Relaxed structures: P-3m1 Nd2O2S(0001) on Fd-3m Si(111)

1 cell of Nd2O2S(0001) on 1 of Si(111), with [1-210] along [10-1]; the film is strained by −3.0% and −3.0% in the plane and +2.9% along its normal. The learned potential PET-MAD placed the film on the substrate, for up to three pairs of terminations. DFT then relaxed up to 6 Å on each side of the interface, with the rest of the substrate held and the rest of the film rigid, and the same atoms of each slab alone.

The interface (1 H, 6 Nd, 6 O, 3 S and 16 Si atoms), relaxed in r2SCAN+rVV10:
32
Lattice="3.8403 0 0 -1.9202 3.3258 0 0 0 60.48" pbc="T T F"
H 0.012 0.006 7.458
Si 0.009 0.004 8.951
Si 1.928 1.111 9.708
Si 1.929 1.112 12.057
Si 0.01 2.22 12.836
Si 0 2.217 15.183
Si 0 0 15.967
Si 0 0 18.318
Si 1.92 1.109 19.102
Si 1.92 1.109 21.454
Si 0 2.217 22.238
Si 0 2.217 24.59
Si 0 0 25.374
Si 3.833 0.004 27.724
Si 1.907 1.116 28.487
Si 1.902 1.117 30.844
Si -0.023 2.229 31.579
O -0.026 2.23 33.269
Nd 1.911 1.111 34.327
S 3.832 0.002 36.1
Nd -0.011 2.22 38.054
O 1.911 1.11 38.711
O -0.009 2.219 40.476
Nd 1.911 1.111 41.136
S 3.831 0.002 43.096
Nd -0.009 2.219 45.056
O 1.911 1.11 45.716
O -0.009 2.219 47.481
Nd 1.91 1.106 48.197
S 3.827 0 50.209
Nd -0.012 2.215 52.233
O 1.91 1.106 52.895

The strained slab of P-3m1 Nd2O2S(0001) alone (6 Nd, 6 O and 3 S atoms), relaxed in r2SCAN+rVV10:
15
Lattice="3.8403 0 0 -1.9202 3.3258 0 0 0 33.6" pbc="T T F"
O -0.004 2.215 7.194
Nd 1.916 1.106 7.845
S 1.917 3.323 9.801
Nd -0.003 2.214 11.755
O 1.917 1.106 12.414
O -0.004 2.215 14.179
Nd 1.916 1.106 14.839
S 1.916 3.324 16.799
Nd -0.003 2.215 18.759
O 1.917 1.106 19.419
O -0.004 2.215 21.184
Nd 1.916 1.102 21.899
S 1.913 3.322 23.912
Nd -0.006 2.211 25.936
O 1.916 1.102 26.598
